Relaxed surfaces of Mg9Si5 (P63/m)

Miller indices refer to the conventional cell with roughly a = 7.1 Å, c = 12.3 Å. A slab's termination, or an adsorbate's site, needn't be the most stable one. Unless it was free, the lattice is the bulk crystal's, which may come from another functional.

A (11-23) slab (72 Mg and 40 Si atoms), relaxed in r2SCAN:
112
Lattice="12.3671 0 0 6.1835 16.3008 0 0 0 24.0193" pbc="T T F"
Si 14.348 9.318 7.232
Si 8.103 3.698 7.324
Mg 14.323 6.669 7.292
Si 12.47 3.86 7.513
Mg 8.156 12.182 7.459
Si 8.27 14.833 7.513
Si 12.473 14.9 7.628
Mg 12.9 11.725 7.729
Mg 7.68 0.924 7.767
Mg 0.62 0.746 7.917
Mg 2.599 3.431 7.87
Mg 9.8 5.65 7.911
Mg 6.746 5.932 7.864
Mg 15.925 11.283 7.874
Mg 8.314 9.154 8.113
Mg 5.799 14.055 8.096
Mg 14.884 14.273 8.096
Mg 4.154 0.277 8.211
Mg 5.679 3.297 8.301
Si 6.079 10.757 8.278
Mg 10.325 2.578 8.37
Mg 12.034 8.618 8.404
Si 4.128 5.558 8.512
Mg 4.295 8.406 8.495
Si 10.338 10.846 8.545
Mg 10.443 13.623 8.614
Si 16.599 16.195 8.619
Si 12.258 5.886 8.765
Si 8.201 7.064 9.841
Si 2.183 1.569 9.951
Mg 8.154 4.117 10.032
Mg 14.342 9.678 9.975
Si 6.187 1.428 10.104
Si 14.527 12.4 10.067
Si 6.248 12.385 10.175
Mg 7.944 14.813 10.246
Mg 12.791 3.729 10.36
Mg 12.874 14.785 10.41
Mg 14.439 6.589 10.476
Mg 8.783 0.856 10.61
Mg 6.618 9.34 10.587
Mg 3.621 3.805 10.688
Mg 9.893 9.087 10.717
Mg 11.938 11.684 10.69
Mg 8.791 11.842 10.685
Mg 11.919 0.854 10.831
Mg 16.513 14.343 10.801
Mg 5.718 6.194 10.94
Mg 10.654 6.017 11.069
Si 12.361 8.346 11.194
Si 10.303 3.073 11.319
Si 4.093 8.468 11.304
Mg 4.185 0.274 11.383
Mg 16.567 11.2 11.372
Si 6.085 3.419 11.55
Si 10.451 13.84 11.452
Si 6.282 15.109 12.47
Mg 1.999 1.953 12.636
Si 1.916 4.688 12.567
Mg 8.167 7.328 12.647
Si 8.274 10.06 12.716
Si 14.431 15.455 12.7
Si 12.373 10.182 12.825
Mg 14.081 12.511 12.951
Mg 6.649 12.334 13.079
Mg 6.632 1.373 13.188
Mg 8.221 4.184 13.218
Mg 3.576 6.686 13.335
Mg 12.797 6.844 13.329
Mg 14.841 9.441 13.302
Mg 8.746 14.722 13.332
Mg 9.767 1.371 13.41
Mg 5.749 9.188 13.432
Mg 10.295 11.939 13.544
Mg 11.86 3.742 13.609
Mg 11.943 14.799 13.659
Mg 4.423 3.715 13.773
Si 6.119 6.143 13.844
Si 12.364 0.799 13.915
Si 10.207 6.128 13.952
Mg 10.392 8.85 14.045
Mg 16.58 14.41 13.987
Si 4.001 0.658 14.069
Si 16.533 11.464 14.178
Si 12.476 12.642 15.254
Si 8.136 2.333 15.4
Mg 1.925 4.904 15.406
Si 14.396 7.682 15.475
Mg 8.072 10.122 15.524
Si 8.239 12.97 15.508
Mg 12.7 9.91 15.615
Mg 14.409 15.95 15.65
Si 6.288 7.771 15.741
Mg 6.688 15.231 15.718
Mg 2.029 1.95 15.808
Mg 9.85 4.255 15.923
Mg 6.568 4.473 15.923
Mg 4.053 9.373 15.907
Mg 5.563 1.481 16.102
Mg 8.809 7.245 16.145
Mg 14.934 12.877 16.108
Mg 9.768 15.097 16.15
Mg 5.621 12.596 16.156
Mg 10.87 1.303 16.252
Mg 11.834 6.803 16.29
Si 12.261 3.628 16.391
Si 4.097 3.694 16.506
Si 12.264 14.667 16.506
Mg 4.211 6.345 16.561
Mg 10.411 11.859 16.727
Si 16.631 14.83 16.696
Si 10.386 9.209 16.787

A (20-23) slab (90 Mg and 50 Si atoms), relaxed in r2SCAN:
140
Lattice="7.1401 0 0 3.5701 30.7922 0 0 0 26.1309" pbc="T T F"
Mg 1.73 3.048 7.406
Mg 9.01 23.99 7.611
Si 3.502 0.884 7.655
Si 7.026 10.791 7.677
Mg 5.644 13.124 7.848
Si 3.632 28.211 7.82
Mg 4.611 30.67 7.799
Si 3.602 7.662 7.885
Mg 4.532 10.098 7.904
Si 7.26 18.089 7.974
Mg 4.477 25.78 7.975
Mg 6.334 7.653 8.106
Mg 7.998 15.493 8.132
Mg 8.381 20.469 8.204
Si 3.496 22.04 8.199
Mg 5.899 2.339 8.305
Si 7.07 4.81 8.259
Si 3.511 14.96 8.301
Mg 2.759 17.624 8.287
Mg 6.339 28.088 8.251
Si 7.063 25.471 8.377
Mg 4.398 5.181 8.47
Mg 1.875 12.545 8.56
Mg 5.877 23.067 8.59
Mg 8.889 29.943 8.802
Mg 1.74 9.38 8.959
Mg 5.328 19.83 8.957
Si 3.5 2.736 9.266
Mg 1.788 6.397 9.429
Mg 5.421 16.626 9.432
Mg 9.175 26.853 9.64
Si 3.495 24.074 9.887
Si 7.044 13.831 10.012
Si 7.101 0.766 10.248
Si 3.515 10.997 10.329
Mg 1.189 3.445 10.415
Mg 4.396 8.246 10.438
Mg 6.389 10.939 10.389
Si 7.098 21.391 10.4
Mg 4.358 28.89 10.405
Mg 2.725 0.503 10.47
Mg 4.437 13.574 10.489
Mg 8.034 23.977 10.53
Mg 7.893 18.416 10.681
Si 3.622 18.465 10.72
Mg 2.769 21.168 10.69
Mg 6.214 5.606 10.797
Si 7.167 8.136 10.819
Mg 2.615 15.849 10.833
Si 7.168 28.634 10.769
Mg 5.825 26.134 10.943
Si 3.563 5.32 11.234
Mg 5.141 2.683 11.377
Si 7.138 15.795 11.393
Mg 1.737 12.691 11.587
Mg 5.295 23.06 11.646
Mg 8.973 30.253 11.965
Mg 5.427 20.029 12.147
Mg 2.039 9.544 12.253
Si 3.586 27.206 12.347
Mg 1.042 6.566 12.846
Si 3.574 7.235 12.761
Mg 4.921 16.928 12.777
Si 7.163 3.947 12.877
Mg 4.407 11.653 12.918
Mg 8.145 27.131 12.896
Mg 0.747 1.165 13.034
Si 3.579 14.343 12.959
Mg 7.971 21.98 12.954
Si 7.126 24.582 12.986
Si 3.584 1.118 13.144
Mg 9.963 24.534 13.097
Mg 2.739 3.719 13.177
Si 7.132 11.357 13.172
Mg 6.303 14.046 13.213
Mg 6.136 29.361 13.235
Mg 2.528 19.134 13.285
Si 3.547 21.752 13.254
Mg 5.789 8.771 13.354
Si 7.136 18.465 13.37
Si 3.554 29.286 13.784
Mg 8.672 16.156 13.878
Mg 5.283 5.67 13.984
Mg 5.307 26.238 14.166
Mg 5.415 2.64 14.485
Mg 1.833 13.009 14.544
Si 3.573 9.905 14.738
Mg 5.569 23.017 14.754
Si 7.147 20.38 14.897
Mg 8.455 30.357 15.187
Mg 8.095 9.85 15.298
Si 3.543 17.563 15.312
Mg 4.496 20.094 15.334
Mg 0.801 4.532 15.44
Si 7.088 7.235 15.41
Si 7.112 27.858 15.362
Mg 2.817 7.283 15.45
Mg 2.676 1.722 15.601
Mg 6.273 12.125 15.642
Si 3.612 4.308 15.731
Mg 4.321 14.761 15.742
Mg 6.314 17.454 15.693
Mg 9.522 22.255 15.715
Mg 7.986 25.197 15.661
Mg 9.922 27.601 15.726
Si 7.195 14.703 15.802
Si 3.61 24.934 15.883
Si 3.666 11.868 16.119
Si 7.215 1.625 16.244
Mg 5.106 29.639 16.49
Mg 5.289 9.074 16.699
Mg 8.922 19.302 16.702
Si 7.211 22.964 16.865
Mg 5.382 5.869 17.174
Mg 8.97 16.319 17.172
Mg 5.391 26.549 17.329
Mg 4.834 2.632 17.541
Mg 1.695 13.154 17.571
Mg 6.313 20.518 17.661
Si 3.648 0.229 17.754
Mg 7.951 8.076 17.843
Si 7.199 10.74 17.83
Mg 4.811 23.36 17.826
Si 7.214 3.66 17.932
Mg 2.329 5.231 17.927
Si 3.64 20.89 17.872
Mg 7.941 28.404 17.879
Mg 2.712 10.206 17.999
Mg 4.377 18.047 18.024
Si 3.45 7.611 18.157
Mg 6.179 15.602 18.227
Si 7.108 18.037 18.246
Mg 9.803 30.712 18.156
Mg 5.066 12.575 18.283
Mg 9.669 25.822 18.332
Si 3.508 28.281 18.311
Mg 1.7 1.709 18.52
Si 3.684 14.909 18.454
Si 7.208 24.815 18.476
Mg 8.98 22.652 18.725

A (10-12) slab (54 Mg and 30 Si atoms), relaxed in r2SCAN with the first 28 atoms held:
84
Lattice="7.1401 0 0 0 17.4343 0 0 0 26.6782" pbc="T T F"
Mg 2.595 14.082 11.518
Mg 1.748 10.862 11.835
Mg 0.72 16.674 11.833
Si 0 2.059 11.854
Si 3.57 16.62 11.886
Si 3.57 5.147 12.037
Si 0 13.864 12.037
Mg 2.079 7.641 12.146
Mg 2.723 1.776 12.202
Mg 0.975 4.627 12.252
Mg 5.781 6.756 13.026
Mg 4.417 9.664 13.026
Mg 5.318 3.587 13.286
Si 0 9.314 13.307
Mg 5.392 0.578 13.392
Si 3.57 12.284 13.371
Mg 6.293 11.935 13.652
Mg 4.929 14.842 13.653
Mg 2.595 16.972 14.426
Mg 0.847 2.388 14.476
Mg 1.491 13.957 14.532
Si 3.57 7.734 14.641
Si 0 16.451 14.641
Si 3.57 2.105 14.824
Mg 2.85 4.925 14.846
Si 0 4.979 14.792
Mg 1.822 10.736 14.843
Mg 0.975 7.516 15.16
Mg 6.312 1.169 7.276
Si 0.019 3.605 7.489
Si 3.651 6.337 7.494
Mg 4.96 15.848 7.6
Si 3.752 0.838 7.742
Mg 4.382 3.602 7.672
Mg 6.338 6.183 7.702
Si 7.077 9.571 7.652
Mg 4.61 8.748 7.768
Mg 5.692 11.813 8.124
Mg 1.762 7.951 8.724
Mg 1.931 11.125 8.766
Si 3.604 13.647 8.804
Mg 0.894 14.116 8.806
Mg 1.843 4.975 8.902
Si 0.008 16.631 8.971
Mg 1.557 1.935 9.058
Mg 2.661 16.442 9.299
Mg 6.259 3.895 10.033
Mg 4.443 6.685 10.074
Mg 5.106 0.915 10.19
Si 3.548 9.363 10.341
Si 3.607 3.461 10.359
Mg 6.423 9.292 10.378
Si 7.097 12.154 10.376
Si 0.048 6.506 10.46
Mg 5.379 15.099 10.459
Mg 4.482 11.895 10.817
Mg 6.229 9.703 15.861
Mg 5.331 6.5 16.219
Si 3.522 15.093 16.219
Si 7.103 0.703 16.32
Si 3.613 9.445 16.302
Si 0.023 12.235 16.337
Mg 4.287 12.307 16.3
Mg 5.604 3.249 16.488
Mg 4.451 0.269 16.645
Mg 6.268 14.913 16.604
Mg 0.909 5.156 17.379
Mg 2.013 2.229 17.62
Si 3.562 4.967 17.707
Mg 1.727 16.623 17.777
Mg 2.676 7.482 17.872
Si 7.106 7.952 17.874
Mg 1.639 10.474 17.912
Mg 1.808 13.648 17.955
Mg 5.018 9.786 18.555
Si 6.958 3.326 18.936
Mg 6.1 12.85 18.91
Mg 6.328 0.562 19.006
Si 3.633 12.028 19.026
Mg 4.372 15.416 18.976
Mg 5.751 5.751 19.078
Si 3.551 0.56 19.19
Si 7.059 15.261 19.184
Mg 4.399 2.996 19.403

A (0001) slab (18 Mg and 10 Si atoms), relaxed in r2SCAN with the first 9 atoms held:
28
Lattice="7.1401 0 0 -3.5701 6.1835 0 0 0 24.7733" pbc="T T F"
Mg 2.595 0.52 11.255
Mg 5.392 1.987 11.255
Mg 2.723 3.676 11.255
Si 0 4.122 11.302
Si 0 0 11.469
Mg 0.72 2.137 13.304
Si 3.57 2.061 13.304
Mg -2.079 4.491 13.304
Mg 1.359 5.739 13.304
Si 0 4.122 7.117
Mg 2.319 0.275 7.418
Mg 5.742 1.87 7.418
Mg 2.649 4.038 7.418
Si 0 0 8.801
Si 3.57 2.061 9.08
Mg 0.819 2.482 9.27
Mg -1.83 4.234 9.27
Mg 1.012 5.652 9.27
Si 0 0 14.661
Si 0 4.122 15.443
Mg 2.499 0.484 15.453
Mg 5.471 1.923 15.453
Mg 2.739 3.777 15.453
Si 0 0 17.072
Si 3.57 2.061 17.393
Mg 0.964 2.373 17.377
Mg -1.997 4.162 17.377
Mg 1.033 5.831 17.377

A (10-13) slab (54 Mg and 30 Si atoms), relaxed in r2SCAN with the first 34 atoms held:
84
Lattice="7.1401 0 0 3.5701 22.2516 0 0 0 24.4026" pbc="T T F"
Mg 8.962 17.556 10.249
Mg 1.822 2.723 10.252
Mg 5.649 9.894 10.413
Mg 8.631 20.775 10.575
Mg 1.748 5.695 10.736
Mg 5.318 13.113 10.739
Mg 6.165 1.5 11.062
Mg 2.211 8.854 11.102
Mg 6.165 16.333 11.059
Si 3.57 0.948 11.17
Si 3.57 16.018 11.525
Mg 4.417 4.286 11.669
Mg 7.987 11.705 11.672
Si 3.57 11.307 11.879
Si 7.14 18.75 11.917
Mg 4.29 18.813 11.875
Si 7.14 3.94 11.955
Si 3.57 21.574 12.448
Mg 6.42 6.701 12.528
Si 3.57 6.765 12.486
Si 7.14 14.207 12.524
Mg 2.723 13.809 12.731
Mg 6.293 21.228 12.734
Si 7.14 9.497 12.878
Si 3.57 2.314 13.232
Mg 0.975 1.762 13.341
Mg 4.545 9.181 13.344
Mg 8.499 16.66 13.301
Mg 5.392 12.401 13.664
Mg 8.962 19.82 13.666
Mg 2.079 4.739 13.828
Mg 5.061 15.62 13.99
Mg 5.318 0.54 14.151
Mg 1.748 7.958 14.154
Mg 5.322 10.679 7.478
Mg 1.362 3.971 7.566
Mg 8.513 18.866 7.599
Mg 2.576 6.796 7.741
Mg 9.849 21.611 7.755
Si 7.084 6.46 7.925
Mg 5.902 14.264 8.033
Si 7.274 21.222 8.158
Mg 8.054 9.337 8.269
Si 7.151 1.757 8.383
Si 7.114 16.606 8.44
Si 3.541 9.196 8.541
Mg 4.392 16.928 8.474
Mg 4.359 1.62 8.627
Si 7.122 11.906 8.905
Si 3.545 4.499 8.983
Si 3.552 19.389 9.078
Mg 6.19 4.167 9.242
Mg 2.779 11.806 9.271
Si 3.626 14.575 9.399
Mg 6.194 19.088 9.363
Mg 5.064 21.973 9.688
Mg 4.658 6.949 9.817
Mg 8.224 14.462 9.847
Si 7.201 7.604 10.06
Si 3.509 17.911 14.342
Mg 2.486 11.052 14.555
Mg 6.052 18.565 14.585
Mg 5.646 3.541 14.715
Mg 4.516 6.427 15.04
Si 7.084 10.939 15.004
Mg 7.932 13.709 15.132
Mg 4.521 21.347 15.161
Si 7.158 6.126 15.325
Si 7.165 21.016 15.42
Si 3.588 13.609 15.498
Mg 2.782 1.642 15.776
Mg 6.318 8.586 15.929
Si 7.169 16.318 15.862
Si 7.129 1.506 16.02
Si 3.596 8.908 15.962
Mg 2.656 16.178 16.134
Si 3.436 4.292 16.245
Mg 4.808 11.25 16.37
Si 3.626 19.055 16.477
Mg 0.861 3.903 16.648
Mg 8.134 18.718 16.661
Mg 2.197 6.648 16.803
Mg 9.348 21.543 16.836
Mg 5.388 14.835 16.924

A (11-20) slab (54 Mg and 30 Si atoms), relaxed in r2SCAN:
84
Lattice="12.2886 0 0 0 12.3671 0 0 0 24.956" pbc="T T F"
Mg 6.668 10.437 7.564
Mg 11.765 10.437 7.564
Mg 3.072 10.728 7.866
Mg 3.072 5.586 8.032
Mg 7.204 2.627 8.085
Mg 11.229 2.627 8.085
Mg 7.218 5.746 8.063
Mg 11.215 5.746 8.063
Mg 3.072 1.96 8.399
Si 7.48 0.145 8.794
Si 10.953 0.145 8.794
Si 1.029 4.122 8.816
Si 5.116 4.122 8.816
Si 1.147 12.279 8.841
Si 4.997 12.279 8.841
Si 9.216 4.218 8.877
Si 3.072 8.166 8.881
Si 7.201 8.284 8.924
Si 11.232 8.284 8.924
Mg 9.216 10.252 9.452
Mg 0.99 6.741 9.901
Mg 5.154 6.741 9.901
Mg 1.132 9.721 9.876
Mg 5.012 9.721 9.876
Mg 9.216 6.742 10.254
Mg 9.216 1.745 10.427
Mg 0.962 1.938 10.615
Mg 5.182 1.938 10.615
Mg 7.114 4.267 10.773
Mg 11.319 4.267 10.773
Mg 3.072 4.444 11.008
Mg 3.072 11.873 11.11
Mg 7.138 11.871 11.41
Mg 11.295 11.871 11.41
Mg 7.228 8.777 11.612
Mg 11.205 8.777 11.612
Mg 3.072 8.158 11.77
Si 3.072 1.963 12.419
Si 7.206 2.081 12.424
Si 11.227 2.081 12.424
Si 1.231 6.099 12.49
Si 4.913 6.099 12.49
Si 7.376 6.269 12.466
Si 11.057 6.269 12.466
Si 1.062 10.286 12.532
Si 5.082 10.286 12.532
Si 9.216 10.404 12.537
Mg 9.216 4.209 13.186
Mg 1.084 3.59 13.344
Mg 5.06 3.59 13.344
Mg 0.993 0.496 13.546
Mg 5.151 0.496 13.546
Mg 9.216 0.494 13.846
Mg 9.216 7.923 13.948
Mg 0.97 8.1 14.183
Mg 5.175 8.1 14.183
Mg 7.106 10.429 14.341
Mg 11.326 10.429 14.341
Mg 3.072 10.622 14.529
Mg 3.072 5.625 14.702
Mg 7.277 2.646 15.08
Mg 11.156 2.646 15.08
Mg 7.134 5.626 15.055
Mg 11.299 5.626 15.055
Mg 3.072 2.115 15.504
Si 1.057 4.083 16.032
Si 5.087 4.083 16.032
Si 7.291 0.088 16.115
Si 11.142 0.088 16.115
Si 9.216 4.201 16.075
Si 3.072 8.149 16.079
Si 7.173 8.245 16.14
Si 11.26 8.245 16.14
Si 1.336 12.223 16.162
Si 4.808 12.223 16.162
Mg 9.216 10.407 16.557
Mg 1.074 6.621 16.893
Mg 5.071 6.621 16.893
Mg 9.216 6.781 16.924
Mg 1.059 9.74 16.871
Mg 5.085 9.74 16.871
Mg 9.216 1.639 17.09
Mg 0.523 1.93 17.392
Mg 5.621 1.93 17.392

A (11-22) slab (72 Mg and 40 Si atoms), relaxed in r2SCAN with the first 44 atoms held:
112
Lattice="12.3671 0 0 0 14.2123 0 0 0 27.1489" pbc="T T F"
Si 4.122 6.113 11.253
Si 2.061 13.219 11.253
Mg 5.739 3.699 11.422
Mg 0.52 1.306 11.461
Mg 10.674 3.633 11.536
Mg 3.676 1.241 11.572
Mg 1.693 10.443 12.045
Mg 8.691 12.835 12.009
Mg 11.847 12.77 12.12
Mg 6.628 10.377 12.159
Si 10.306 0.857 12.328
Si 8.245 7.963 12.328
Si 6.184 1.001 12.412
Si 0 8.108 12.412
Mg 10.23 10.056 12.711
Mg 4.196 12.382 12.788
Mg 8.171 5.239 12.852
Mg 2.507 7.497 13.036
Mg 5.663 7.432 13.147
Si 2.061 2.588 13.334
Si 4.122 9.694 13.334
Mg 0.52 4.85 13.52
Mg 3.676 4.786 13.631
Mg 10.38 7.044 13.815
Mg 1.987 14.113 13.879
Mg 8.321 2.226 13.957
Si 6.184 4.175 14.256
Si 10.306 4.32 14.34
Si 0 11.281 14.256
Si 8.245 11.426 14.34
Mg 11.922 1.906 14.509
Mg 6.704 13.725 14.547
Mg 4.491 1.839 14.623
Mg 9.86 13.66 14.659
Mg 7.876 8.65 15.131
Mg 2.507 11.041 15.096
Mg 0.445 8.583 15.246
Mg 5.663 10.977 15.207
Si 2.061 6.169 15.414
Si 4.122 13.276 15.414
Si 6.184 6.314 15.498
Si 0 13.42 15.498
Mg 4.046 8.263 15.798
Mg 10.38 10.588 15.875
Si 2.086 6.04 7.198
Mg 0.541 8.197 7.307
Mg 3.564 8.244 7.43
Mg 2.025 3.478 7.782
Mg 8.264 6.4 7.958
Si 10.453 7.728 8.11
Si 8.196 0.724 8.205
Si 6.062 7.952 8.181
Mg 6.763 2.98 8.409
Mg 9.82 2.795 8.51
Mg 12.062 5.571 8.503
Si 0.228 0.792 8.572
Mg 4.331 5.539 8.608
Mg 2.751 0.387 8.781
Mg 5.73 0.356 9.091
Si 2.01 9.792 9.093
Mg 7.853 12.295 9.101
Si 4.179 2.659 9.157
Si 6.2 10.099 9.258
Mg 0.513 12.125 9.29
Si 12.317 2.992 9.388
Mg 8.722 9.279 9.61
Mg 4.043 11.774 9.619
Mg 10.345 14.051 9.562
Mg 1.939 7.077 9.794
Mg 11.805 9.213 9.947
Si 8.217 4.445 10.116
Si 10.31 11.446 10.236
Mg 9.912 6.625 10.546
Mg 6.686 6.682 10.477
Mg 4.256 8.824 10.555
Mg 8.17 1.654 10.797
Mg 2.158 4.097 10.881
Si 6.173 13.085 11.244
Si 0.013 5.971 11.264
Mg 1.996 3.432 16.026
Mg 8.662 5.67 16.09
Mg 11.912 5.559 16.236
Si 8.17 0.795 16.467
Si 10.339 7.816 16.56
Mg 9.836 2.958 16.67
Mg 6.66 3.092 16.652
Mg 4.227 5.242 16.906
Mg 2.107 0.487 17.078
Mg 8.197 12.371 17.096
Si 6.271 9.288 17.293
Mg 5.588 0.103 17.405
Si 12.339 2.325 17.367
Si 2.019 9.61 17.522
Si 4.162 2.485 17.635
Mg 0.461 11.9 17.608
Mg 10.702 0.025 17.77
Mg 3.432 11.904 17.892
Mg 1.897 6.819 18.08
Si 5.948 11.484 18.137
Mg 6.517 6.719 18.206
Mg 8.745 9.447 18.216
Mg 11.804 9.277 18.29
Si 10.359 11.527 18.477
Si 8.227 4.391 18.568
Si 0.179 4.457 18.653
Mg 10.305 6.016 18.686
Mg 4.208 8.855 18.908
Mg 8.277 1.659 19.002
Mg 2.674 4.081 19.314
Mg 5.656 4.092 19.349
Si 4.16 6.27 19.52
Mg 10.754 2.841 19.644

A (11-22) slab (72 Mg and 40 Si atoms), relaxed in r2SCAN with the first 44 atoms held:
112
Lattice="12.3671 0 0 0 14.2123 0 0 0 27.1489" pbc="T T F"
Si 4.122 6.113 11.253
Si 2.061 13.219 11.253
Mg 5.739 3.699 11.422
Mg 0.52 1.306 11.461
Mg 10.674 3.633 11.536
Mg 3.676 1.241 11.572
Mg 1.693 10.443 12.045
Mg 8.691 12.835 12.009
Mg 11.847 12.77 12.12
Mg 6.628 10.377 12.159
Si 10.306 0.857 12.328
Si 8.245 7.963 12.328
Si 6.184 1.001 12.412
Si 0 8.108 12.412
Mg 10.23 10.056 12.711
Mg 4.196 12.382 12.788
Mg 8.171 5.239 12.852
Mg 2.507 7.497 13.036
Mg 5.663 7.432 13.147
Si 2.061 2.588 13.334
Si 4.122 9.694 13.334
Mg 0.52 4.85 13.52
Mg 3.676 4.786 13.631
Mg 10.38 7.044 13.815
Mg 1.987 14.113 13.879
Mg 8.321 2.226 13.957
Si 6.184 4.175 14.256
Si 10.306 4.32 14.34
Si 0 11.281 14.256
Si 8.245 11.426 14.34
Mg 11.922 1.906 14.509
Mg 6.704 13.725 14.547
Mg 4.491 1.839 14.623
Mg 9.86 13.66 14.659
Mg 7.876 8.65 15.131
Mg 2.507 11.041 15.096
Mg 0.445 8.583 15.246
Mg 5.663 10.977 15.207
Si 2.061 6.169 15.414
Si 4.122 13.276 15.414
Si 6.184 6.314 15.498
Si 0 13.42 15.498
Mg 4.046 8.263 15.798
Mg 10.38 10.588 15.875
Si 2.063 5.99 7.215
Mg 0.535 8.146 7.306
Mg 3.56 8.183 7.435
Mg 1.912 3.379 7.648
Si 12.353 1.051 7.915
Mg 8.271 6.365 7.979
Si 10.457 7.694 8.134
Si 8.152 0.694 8.213
Si 6.065 7.951 8.223
Mg 9.944 2.634 8.377
Mg 6.784 2.971 8.392
Mg 4.281 5.443 8.623
Mg 12.073 5.519 8.581
Mg 2.348 0.607 8.92
Si 4.149 2.642 9.133
Si 2.02 9.776 9.072
Mg 7.851 12.31 9.1
Mg 5.701 0.44 9.178
Si 6.197 10.108 9.248
Mg 0.537 12.12 9.249
Mg 10.434 14.057 9.435
Si 12.361 2.944 9.472
Mg 8.723 9.274 9.609
Mg 4.005 11.695 9.737
Mg 1.937 7.067 9.806
Mg 11.809 9.217 9.945
Si 8.247 4.415 10.092
Si 10.322 11.465 10.219
Mg 6.695 6.639 10.486
Mg 9.911 6.619 10.567
Mg 4.259 8.798 10.566
Mg 8.202 1.651 10.777
Mg 2.15 4.052 10.846
Si 6.154 13.075 11.224
Si 0.015 5.98 11.289
Mg 1.984 3.466 16.016
Mg 8.662 5.671 16.085
Mg 11.901 5.597 16.234
Si 8.16 0.779 16.475
Mg 6.655 3.079 16.649
Si 10.297 7.851 16.581
Mg 9.83 2.952 16.663
Mg 2.116 0.588 16.914
Mg 4.228 5.239 16.899
Si 6.209 9.367 17.233
Mg 8.115 12.363 17.189
Si 12.335 2.334 17.386
Mg 5.576 0.081 17.455
Mg 0.486 11.807 17.498
Si 2.038 9.613 17.552
Si 4.15 2.483 17.654
Mg 3.83 11.657 17.748
Mg 10.72 0.023 17.769
Mg 6.487 6.78 18.139
Mg 1.922 6.852 18.079
Mg 11.77 9.287 18.31
Mg 8.616 9.636 18.339
Si 10.402 11.567 18.453
Si 8.24 4.396 18.564
Si 0.177 4.488 18.644
Mg 10.297 6.052 18.683
Si 6.189 11.286 18.801
Mg 8.264 1.65 18.996
Mg 4.291 8.918 19.044
Mg 2.677 4.107 19.317
Mg 5.671 4.128 19.345
Si 4.179 6.293 19.511
Mg 10.705 2.924 19.628
